Relaxed structures: H4FeO2Br2

In H4FeO2Br2, every Fe atom was replaced by Cr, Ni, Cu or Zn. Each began in the structure of H4FeO2Br2, and the atoms and the lattice relaxed within its symmetry.

H4FeO2Br2 (C2/m), spin-polarized, relaxed in PBEsol (our DFT code):
{"group": "C2/m", "cell": {"a": 7.824, "b": 8.623, "c": 3.67, "beta": 100.29}, "sites": [["Br", "4i", 0.2419, 0, 0.5826], ["Fe", "2a", 0, 0, 0], ["H", "8j", 0.0871, 0.3021, 0.1517], ["O", "4g", 0, 0.2341, 0]]}

H4FeO2Br2 (C2/m), spin-polarized, relaxed in LDA+U (SIESTA):
{"group": "C2/m", "cell": {"a": 7.391, "b": 8.392, "c": 3.617, "beta": 97.36}, "sites": [["Br", "4i", 0.2442, 0.5, 0.4447], ["Fe", "2a", 0, 0, 0], ["H", "8j", 0.0863, 0.3081, 0.1635], ["O", "4g", 0, 0.237, 0]]}

H4CrO2Br2 (C2/m), spin-polarized, relaxed in HSE06 (VASP) (doubtful: it relaxed to a cell whose proportions differ from the given one's by over 8%):
{"group": "C2/m", "cell": {"a": 8.957, "b": 8.722, "c": 4.067, "beta": 112.09}, "sites": [["Br", "4i", 0.2314, 0, 0.6094], ["Cr", "2a", 0, 0, 0], ["H", "8j", 0.0881, 0.2973, 0.1469], ["O", "4g", 0, 0.2321, 0]]}

H4NiO2Br2 (C2/m), spin-polarized, relaxed in PBEsol (our DFT code):
{"group": "C2/m", "cell": {"a": 8.939, "b": 8.508, "c": 3.663, "beta": 113.56}, "sites": [["Br", "4i", 0.2124, 0, 0.7068], ["H", "8j", 0.0978, 0.3012, 0.1012], ["Ni", "2a", 0, 0, 0], ["O", "4g", 0, 0.2335, 0]]}

H4NiO2Br2 (C2/m), spin-polarized, relaxed in r2SCAN (our DFT code):
{"group": "C2/m", "cell": {"a": 9.15, "b": 8.667, "c": 3.695, "beta": 113.76}, "sites": [["Br", "4i", 0.2134, 0, 0.7128], ["H", "8j", 0.0941, 0.297, 0.0944], ["Ni", "2a", 0, 0, 0], ["O", "4g", 0, 0.2315, 0]]}

H4NiO2Br2 (C2/m), spin-polarized, relaxed in HISS (our DFT code):
{"group": "C2/m", "cell": {"a": 9.204, "b": 8.66, "c": 3.734, "beta": 113.64}, "sites": [["Br", "4i", 0.2117, 0, 0.7089], ["H", "8j", 0.0929, 0.2968, 0.0947], ["Ni", "2a", 0, 0, 0], ["O", "4g", 0, 0.2323, 0]]}

H4NiO2Br2 (C2/m), spin-polarized, relaxed in HSE06 (VASP):
{"group": "C2/m", "cell": {"a": 9.209, "b": 8.674, "c": 3.735, "beta": 113.84}, "sites": [["Br", "4i", 0.2121, 0, 0.7112], ["H", "8j", 0.0938, 0.2979, 0.0943], ["Ni", "2a", 0, 0, 0], ["O", "4g", 0, 0.2328, 0]]}

H4ZnO2Br2 (C2/m), relaxed in PBEsol (our DFT code):
{"group": "C2/m", "cell": {"a": 9.183, "b": 8.494, "c": 3.782, "beta": 113.97}, "sites": [["Br", "4i", 0.2177, 0, 0.7143], ["H", "8j", 0.0957, 0.3053, 0.0975], ["O", "4g", 0, 0.2372, 0], ["Zn", "2a", 0, 0, 0]]}

H4ZnO2Br2 (C2/m), relaxed in HISS (our DFT code):
{"group": "C2/m", "cell": {"a": 9.151, "b": 8.685, "c": 3.804, "beta": 111.73}, "sites": [["Br", "4i", 0.2157, 0, 0.6847], ["H", "8j", 0.0914, 0.2988, 0.1079], ["O", "4g", 0, 0.2343, 0], ["Zn", "2a", 0, 0, 0]]}

H4ZnO2Br2 (C2/m), relaxed in HSE06 (VASP):
{"group": "C2/m", "cell": {"a": 9.207, "b": 8.726, "c": 3.81, "beta": 112.51}, "sites": [["Br", "4i", 0.216, 0, 0.6956], ["H", "8j", 0.0925, 0.3007, 0.103], ["O", "4g", 0, 0.2357, 0], ["Zn", "2a", 0, 0, 0]]}
